Relaxed structures: Bi(0001) on Ta2O5(100) (B-type pentoxide structure)

The metal film is strained to fit the substrate, and the learned potential PET-MAD placed it. DFT then relaxed the substrate's upper half and the film's two nearest planes, with the rest of the film rigid.

The strained film alone (36 Bi atoms), relaxed in r2SCAN+rVV10:
36
Lattice="4.8457 0 0 0 22.0489 0 0 0 35.2083" pbc="T T F"
Bi 3.57 3.599 19.587
Bi 1.082 7.268 19.582
Bi 3.571 10.959 19.581
Bi 1.088 14.618 19.581
Bi 3.58 18.29 19.582
Bi 1.099 21.983 19.576
Bi 1.148 2.493 21.175
Bi 3.508 6.167 21.174
Bi 1.147 9.845 21.159
Bi 3.514 13.522 21.171
Bi 1.156 17.184 21.166
Bi 3.523 20.865 21.159
Bi 3.529 1.48 23.646
Bi 1.106 5.154 23.646
Bi 3.529 8.829 23.646
Bi 1.106 12.504 23.646
Bi 3.529 16.179 23.646
Bi 1.106 19.854 23.646
Bi 1.106 0.255 25.259
Bi 3.529 3.929 25.259
Bi 1.106 7.604 25.259
Bi 3.529 11.279 25.259
Bi 1.106 14.954 25.259
Bi 3.529 18.629 25.259
Bi 1.106 2.705 27.657
Bi 3.529 6.379 27.657
Bi 1.106 10.054 27.657
Bi 3.529 13.729 27.657
Bi 1.106 17.404 27.657
Bi 3.529 21.079 27.657
Bi 3.529 1.48 29.27
Bi 1.106 5.154 29.27
Bi 3.529 8.829 29.27
Bi 1.106 12.504 29.27
Bi 3.529 16.179 29.27
Bi 1.106 19.854 29.27

The substrate's slab alone (80 O and 32 Ta atoms), relaxed in r2SCAN+rVV10:
112
Lattice="4.8457 0 0 0 22.0489 0 0 0 35.2083" pbc="T T F"
O 0.146 0.429 5.5
O 4.702 3.185 5.5
O 0.146 5.942 5.5
O 4.702 8.697 5.5
O 0.146 11.454 5.5
O 4.702 14.21 5.5
O 0.146 16.966 5.5
O 4.702 19.722 5.5
O 2.558 0.17 6.339
Ta 3.768 1.677 6.302
O 2.29 2.927 6.341
Ta 1.079 4.433 6.303
O 2.558 5.682 6.339
Ta 3.768 7.189 6.302
O 2.29 8.439 6.341
Ta 1.079 9.945 6.303
O 2.558 11.194 6.339
Ta 3.768 12.701 6.302
O 2.29 13.951 6.341
Ta 1.079 15.458 6.303
O 2.558 16.707 6.339
Ta 3.768 18.213 6.302
O 2.29 19.464 6.341
Ta 1.079 20.97 6.303
O 4.359 1.773 8.095
O 0.487 4.529 8.094
O 4.359 7.285 8.095
O 0.487 10.042 8.094
O 4.359 12.797 8.095
O 0.487 15.554 8.094
O 4.359 18.309 8.095
O 0.487 21.066 8.094
O 2.145 0.889 9.439
O 2.701 3.645 9.439
O 2.145 6.401 9.439
O 2.701 9.157 9.439
O 2.145 11.913 9.439
O 2.701 14.669 9.439
O 2.145 17.425 9.439
O 2.701 20.181 9.439
Ta 3.649 2.117 9.828
Ta 1.196 4.873 9.827
Ta 3.649 7.629 9.828
Ta 1.196 10.385 9.827
Ta 3.649 13.141 9.828
Ta 1.196 15.897 9.827
Ta 3.649 18.653 9.828
Ta 1.196 21.409 9.827
O 4.495 0.32 10.637
O 0.35 3.076 10.637
O 4.495 5.832 10.637
O 0.35 8.588 10.637
O 4.495 11.344 10.637
O 0.35 14.1 10.637
O 4.495 16.856 10.637
O 0.35 19.612 10.637
O 2.773 2.011 11.747
O 2.073 4.767 11.747
O 2.773 7.523 11.747
O 2.073 10.279 11.747
O 2.773 13.035 11.747
O 2.073 15.791 11.747
O 2.773 18.547 11.747
O 2.073 21.304 11.747
Ta 3.619 0.215 12.556
Ta 1.227 2.971 12.556
Ta 3.619 5.727 12.556
Ta 1.227 8.483 12.556
Ta 3.619 11.24 12.556
Ta 1.227 13.995 12.556
Ta 3.619 16.752 12.556
Ta 1.227 19.508 12.556
O 0.277 1.443 12.945
O 4.569 4.199 12.945
O 0.277 6.955 12.945
O 4.569 9.711 12.945
O 0.277 12.467 12.945
O 4.569 15.224 12.945
O 0.277 17.98 12.945
O 4.569 20.736 12.945
O 2.909 0.555 14.289
O 1.937 3.311 14.289
O 2.909 6.067 14.289
O 1.937 8.824 14.289
O 2.909 11.58 14.289
O 1.937 14.336 14.289
O 2.909 17.092 14.289
O 1.937 19.848 14.289
O 4.713 2.155 16.042
O 0.135 4.912 16.042
O 4.713 7.668 16.042
O 0.135 10.424 16.042
O 4.713 13.18 16.042
O 0.135 15.937 16.042
O 4.713 18.692 16.042
O 0.135 21.449 16.042
Ta 3.502 0.65 16.079
Ta 1.345 3.406 16.079
Ta 3.502 6.162 16.079
Ta 1.345 8.918 16.079
Ta 3.502 11.674 16.079
Ta 1.345 14.431 16.079
Ta 3.502 17.186 16.079
Ta 1.345 19.943 16.079
O 2.28 1.897 16.882
O 2.569 4.653 16.882
O 2.28 7.409 16.882
O 2.569 10.165 16.882
O 2.28 12.921 16.882
O 2.569 15.677 16.882
O 2.28 18.434 16.882
O 2.569 21.189 16.882

The strained film alone (36 Bi atoms), relaxed in r2SCAN+rVV10:
36
Lattice="4.8457 0 0 0 22.0489 0 0 0 35.2083" pbc="T T F"
Bi 3.333 3.325 18.844
Bi 0.91 7 18.844
Bi 3.333 10.675 18.844
Bi 0.91 14.35 18.844
Bi 3.333 18.024 18.844
Bi 0.91 21.699 18.844
Bi 0.91 2.214 20.433
Bi 3.332 5.889 20.433
Bi 0.91 9.564 20.433
Bi 3.332 13.239 20.433
Bi 0.91 16.913 20.433
Bi 3.333 20.588 20.433
Bi 3.336 1.226 22.935
Bi 0.913 4.9 22.935
Bi 3.336 8.575 22.935
Bi 0.913 12.25 22.935
Bi 3.336 15.925 22.935
Bi 0.913 19.6 22.935
Bi 0.913 0.001 24.548
Bi 3.336 3.675 24.548
Bi 0.913 7.35 24.548
Bi 3.336 11.025 24.548
Bi 0.913 14.7 24.548
Bi 3.336 18.375 24.548
Bi 0.913 2.451 26.947
Bi 3.336 6.125 26.947
Bi 0.913 9.8 26.947
Bi 3.336 13.475 26.947
Bi 0.913 17.15 26.947
Bi 3.336 20.825 26.947
Bi 3.336 1.226 28.559
Bi 0.913 4.9 28.559
Bi 3.336 8.575 28.559
Bi 0.913 12.25 28.559
Bi 3.336 15.925 28.559
Bi 0.913 19.6 28.559
